Relaxed crystal structures

AuGe2As3 (Cc), relaxed in r2SCAN+rVV10:
{"group": "Cc", "cell": {"a": 6.978, "b": 12.163, "c": 6.987, "beta": 108.48}, "sites": [["Au", "4a", 0, 0.0901, 0], ["Ge", "4a", 0.0018, 0.251, 0.4908], ["Ge", "4a", 0.4805, 0.0807, 0.4885], ["As", "4a", 0.1212, 0.4183, 0.3639], ["As", "4a", 0.1162, 0.0832, 0.3741], ["As", "4a", 0.1239, 0.2568, 0.8692]]}

AgGe2Sb3 (Cc), relaxed in r2SCAN+rVV10:
{"group": "Cc", "cell": {"a": 7.538, "b": 13.141, "c": 7.507, "beta": 108.34}, "sites": [["Ag", "4a", 0, 0.0844, 0], ["Ge", "4a", -0.0015, 0.2545, 0.4928], ["Ge", "4a", 0.4804, 0.0822, 0.4911], ["Sb", "4a", 0.1241, 0.4204, 0.3675], ["Sb", "4a", 0.1149, 0.0869, 0.3738], ["Sb", "4a", 0.1202, 0.2529, 0.8726]]}
